Relaxed surfaces of Tl2W2O7 (P21/c)

Miller indices refer to the conventional cell with roughly a = 3.9 Å, b = 13.9 Å, c = 6.0 Å, beta = 90.4°. A slab's termination, or an adsorbate's site, needn't be the most stable one. Unless it was free, the lattice is the bulk crystal's, which may come from another functional.

A (010) slab (14 O, 4 Tl and 4 W atoms), relaxed in r2SCAN:
22
Lattice="3.9315 0 0 0.027 6.0101 0 0 0 27.039" pbc="T T F"
O 0.05 4.926 7.393
Tl 2.059 1.128 7.538
O 0.022 2.471 8.802
W 0.237 4.329 9.02
O 2.029 4.344 9.182
O 0.003 0.003 9.942
O 1.933 1.663 10.692
W 3.723 1.689 10.848
O 3.939 3.528 11.062
Tl 1.882 4.827 12.42
O 3.913 1.144 12.51
O 3.926 4.149 14.529
Tl 1.868 1.822 14.619
O 3.925 0.523 15.977
W 3.737 4.694 16.191
O 1.947 4.668 16.347
O 0.016 3.008 17.097
O 2.015 1.339 17.857
W 0.224 1.324 18.019
O 0.036 5.476 18.237
Tl 2.072 4.133 19.501
O 0.037 1.921 19.646
